Relaxed structures: Fm-3m KCl(100) on P63/mmc WSe2(0001)

6 cells of KCl(100) on 12 of WSe2(0001), with [01-3] along [11-20]; the film is strained by +1.8% and −4.9% in the plane and +0.6% along its normal. The learned potential PET-MAD placed the film on the substrate, for up to three pairs of terminations. DFT then relaxed up to 6 Å on each side of the interface, with the rest of the substrate held and the rest of the film rigid, and the same atoms of each slab alone.

The interface (36 Cl, 36 K, 96 Se and 48 W atoms), relaxed in r2SCAN+rVV10:
216
Lattice="-9.8979 0 0 3.2993 -11.4292 0 0 0 56" pbc="T T F"
Se -4.942 -10.484 6.881
Se -1.643 -10.484 6.881
Se 1.656 -10.484 6.881
Se -6.592 -7.626 6.881
Se -3.293 -7.626 6.881
Se 0.006 -7.626 6.881
Se -8.242 -4.769 6.881
Se -4.942 -4.769 6.881
Se -1.643 -4.769 6.881
Se -6.592 -1.912 6.881
Se -3.293 -1.912 6.881
Se 0.006 -1.912 6.881
W -6.595 -9.531 8.544
W -3.296 -9.531 8.544
W 0.004 -9.531 8.544
W -4.945 -6.674 8.544
W -1.646 -6.674 8.544
W 1.653 -6.674 8.544
W -6.595 -3.817 8.544
W -3.296 -3.817 8.544
W 0.004 -3.817 8.544
W -8.245 -0.959 8.544
W -4.945 -0.959 8.544
W -1.646 -0.959 8.544
Se -4.945 -10.484 10.205
Se -1.646 -10.484 10.205
Se 1.653 -10.484 10.205
Se -6.595 -7.627 10.205
Se -3.296 -7.627 10.205
Se 0.004 -7.627 10.205
Se -8.245 -4.769 10.205
Se -4.945 -4.769 10.205
Se -1.646 -4.769 10.205
Se -6.595 -1.912 10.205
Se -3.296 -1.912 10.205
Se 0.004 -1.912 10.205
Se -6.599 -9.524 13.521
Se -3.299 -9.524 13.521
Se 0 -9.524 13.521
Se -4.949 -6.667 13.521
Se -1.65 -6.667 13.521
Se 1.65 -6.667 13.521
Se -6.599 -3.81 13.521
Se -3.299 -3.81 13.521
Se 0 -3.81 13.521
Se -8.248 -0.952 13.521
Se -4.949 -0.952 13.521
Se -1.65 -0.952 13.521
W -4.949 -10.477 15.187
W -1.65 -10.477 15.187
W 1.65 -10.477 15.187
W -6.599 -7.619 15.187
W -3.299 -7.619 15.187
W 0 -7.619 15.187
W -8.248 -4.762 15.187
W -4.949 -4.762 15.187
W -1.65 -4.762 15.187
W -6.599 -1.905 15.187
W -3.299 -1.905 15.187
W 0 -1.905 15.187
Se -6.599 -9.524 16.853
Se -3.299 -9.524 16.853
Se 0 -9.524 16.853
Se -4.949 -6.667 16.853
Se -1.65 -6.667 16.853
Se 1.65 -6.667 16.853
Se -6.599 -3.81 16.853
Se -3.299 -3.81 16.853
Se 0 -3.81 16.853
Se -8.248 -0.952 16.853
Se -4.949 -0.952 16.853
Se -1.65 -0.952 16.853
Se -4.949 -10.477 20.062
Se -1.65 -10.477 20.062
Se 1.65 -10.477 20.062
Se -6.599 -7.619 20.062
Se -3.299 -7.619 20.062
Se 0 -7.619 20.062
Se -8.248 -4.762 20.062
Se -4.949 -4.762 20.062
Se -1.65 -4.762 20.062
Se -6.599 -1.905 20.062
Se -3.299 -1.905 20.062
Se 0 -1.905 20.062
W -6.599 -9.524 21.729
W -3.299 -9.524 21.729
W 0 -9.524 21.729
W -4.949 -6.667 21.729
W -1.65 -6.667 21.729
W 1.65 -6.667 21.729
W -6.599 -3.81 21.729
W -3.299 -3.81 21.729
W 0 -3.81 21.729
W -8.248 -0.952 21.729
W -4.949 -0.952 21.729
W -1.65 -0.952 21.729
Se -4.949 -10.477 23.395
Se -1.65 -10.477 23.395
Se 1.65 -10.477 23.395
Se -6.599 -7.619 23.395
Se -3.299 -7.619 23.395
Se 0 -7.619 23.395
Se -8.248 -4.762 23.395
Se -4.949 -4.762 23.395
Se -1.65 -4.762 23.395
Se -6.599 -1.905 23.395
Se -3.299 -1.905 23.395
Se 0 -1.905 23.395
Se -6.617 -9.523 26.678
Se -3.313 -9.526 26.687
Se -0.02 -9.521 26.692
Se -4.968 -6.662 26.673
Se -1.667 -6.663 26.679
Se 1.624 -6.659 26.688
Se -6.623 -3.801 26.692
Se -3.324 -3.8 26.683
Se -0.02 -3.803 26.679
Se -8.265 -0.95 26.688
Se -4.968 -0.949 26.696
Se -1.674 -0.946 26.688
W -4.97 -10.472 28.349
W -6.615 -7.616 28.34
W -3.32 -7.613 28.343
W -4.969 -4.762 28.348
W -1.673 -4.756 28.341
W -0.023 -1.9 28.348
W -1.666 -10.475 28.362
W 1.635 -10.47 28.353
W -0.023 -7.615 28.356
W -8.275 -4.753 28.356
W -6.618 -1.899 28.362
W -3.318 -1.902 28.361
Se -6.612 -9.512 30.013
Se -3.321 -9.515 30.016
Se -0.012 -9.519 30.024
Se -4.969 -6.668 30.008
Se -1.676 -6.657 30.012
Se 1.633 -6.662 30.013
Se -6.62 -3.81 30.02
Se -3.322 -3.813 30.018
Se -0.031 -3.802 30.015
Se -4.964 -0.952 30.032
Se -8.275 -0.946 30.019
Se -1.667 -0.944 30.023
K -0.432 -10.922 33.426
Cl -1.254 -8.067 33.421
K -2.047 -5.198 33.427
Cl 1 -4.262 33.448
Cl -2.879 -2.34 33.41
K 0.138 -1.408 33.419
Cl -6.747 -0.42 33.405
Cl 2.573 -9.991 33.471
K -4.296 -8.998 33.461
K 1.786 -7.123 33.516
Cl -5.09 -6.128 33.496
K -5.895 -3.272 33.479
Cl -0.427 -10.924 36.547
Cl -2.056 -5.203 36.545
Cl 0.139 -1.4 36.543
K 2.597 -9.979 36.583
Cl -4.277 -9.013 36.559
K -1.251 -8.066 36.563
Cl 1.781 -7.116 36.585
K -5.084 -6.149 36.593
K 0.967 -4.253 36.574
Cl -5.908 -3.29 36.57
K -2.881 -2.346 36.559
K -6.745 -0.437 36.559
K -0.419 -10.923 39.695
Cl 2.605 -9.971 39.695
K -4.268 -9.019 39.695
Cl -1.244 -8.066 39.695
K 1.78 -7.114 39.695
Cl -5.093 -6.161 39.695
K -2.069 -5.209 39.695
Cl 0.956 -4.256 39.695
K -5.918 -3.304 39.695
Cl -2.894 -2.352 39.695
K 0.131 -1.399 39.695
Cl -6.743 -0.447 39.695
Cl -0.419 -10.923 42.835
K 2.605 -9.971 42.835
Cl -4.268 -9.019 42.835
K -1.244 -8.066 42.835
Cl 1.78 -7.114 42.835
K -5.093 -6.161 42.835
Cl -2.069 -5.209 42.835
K 0.956 -4.256 42.835
Cl -5.918 -3.304 42.835
K -2.894 -2.352 42.835
Cl 0.131 -1.399 42.835
K -6.743 -0.447 42.835
K -0.407 -10.915 45.975
Cl 2.598 -9.971 45.973
K -4.256 -9.01 45.975
Cl -1.251 -8.066 45.973
K 1.792 -7.105 45.975
Cl -5.1 -6.161 45.973
K -2.057 -5.2 45.975
Cl 0.949 -4.256 45.973
K -5.906 -3.295 45.975
Cl -2.9 -2.351 45.973
K 0.143 -1.39 45.975
Cl -6.75 -0.447 45.973
Cl -0.42 -10.923 49.108
K 2.606 -9.969 49.092
Cl -4.269 -9.018 49.108
K -1.243 -8.064 49.092
Cl 1.78 -7.113 49.108
K -5.092 -6.16 49.092
Cl -2.069 -5.209 49.108
K 0.956 -4.255 49.092
Cl -5.918 -3.304 49.108
K -2.893 -2.35 49.092
Cl 0.13 -1.399 49.108
K -6.742 -0.445 49.092

The strained slab of Fm-3m KCl(100) alone (36 Cl and 36 K atoms), relaxed in r2SCAN+rVV10:
72
Lattice="-9.8979 0 0 3.2993 -11.4292 0 0 0 28.8" pbc="T T F"
K -0.423 -10.919 6.592
Cl 2.6 -9.968 6.564
K -4.271 -9.016 6.595
Cl -1.248 -8.061 6.562
K 1.782 -7.11 6.589
Cl -5.091 -6.157 6.561
K -2.064 -5.203 6.593
Cl 0.956 -4.253 6.572
K -5.917 -3.301 6.594
Cl -2.892 -2.346 6.561
K 0.135 -1.393 6.592
Cl -6.743 -0.443 6.571
Cl -0.423 -10.925 9.694
K 2.604 -9.973 9.692
Cl -4.273 -9.02 9.698
K -1.244 -8.066 9.691
Cl 1.778 -7.117 9.694
K -5.093 -6.164 9.691
Cl -2.07 -5.209 9.698
K 0.956 -4.259 9.695
Cl -5.918 -3.307 9.698
K -2.888 -2.353 9.687
Cl 0.132 -1.4 9.695
K -6.739 -0.448 9.698
K -0.421 -10.928 12.826
Cl 2.604 -9.976 12.826
K -4.27 -9.024 12.826
Cl -1.246 -8.071 12.826
K 1.779 -7.119 12.826
Cl -5.095 -6.166 12.826
K -2.07 -5.214 12.826
Cl 0.954 -4.261 12.826
K -5.92 -3.309 12.826
Cl -2.895 -2.357 12.826
K 0.129 -1.404 12.826
Cl -6.744 -0.452 12.826
Cl -0.421 -10.928 15.965
K 2.604 -9.976 15.965
Cl -4.27 -9.024 15.965
K -1.246 -8.071 15.965
Cl 1.779 -7.119 15.965
K -5.095 -6.166 15.965
Cl -2.07 -5.214 15.965
K 0.954 -4.261 15.965
Cl -5.92 -3.309 15.965
K -2.895 -2.357 15.965
Cl 0.129 -1.404 15.965
K -6.744 -0.452 15.965
K -0.409 -10.919 19.106
Cl 2.597 -9.976 19.104
K -4.258 -9.015 19.106
Cl -1.252 -8.071 19.104
K 1.791 -7.11 19.106
Cl -5.102 -6.166 19.104
K -2.058 -5.205 19.106
Cl 0.947 -4.261 19.104
K -5.907 -3.3 19.106
Cl -2.902 -2.356 19.104
K 0.141 -1.395 19.106
Cl -6.751 -0.451 19.104
Cl -0.421 -10.928 22.239
K 2.604 -9.974 22.223
Cl -4.27 -9.023 22.239
K -1.245 -8.069 22.223
Cl 1.778 -7.118 22.239
K -5.094 -6.165 22.223
Cl -2.071 -5.213 22.239
K 0.955 -4.26 22.223
Cl -5.92 -3.309 22.239
K -2.894 -2.355 22.223
Cl 0.129 -1.404 22.239
K -6.744 -0.45 22.223
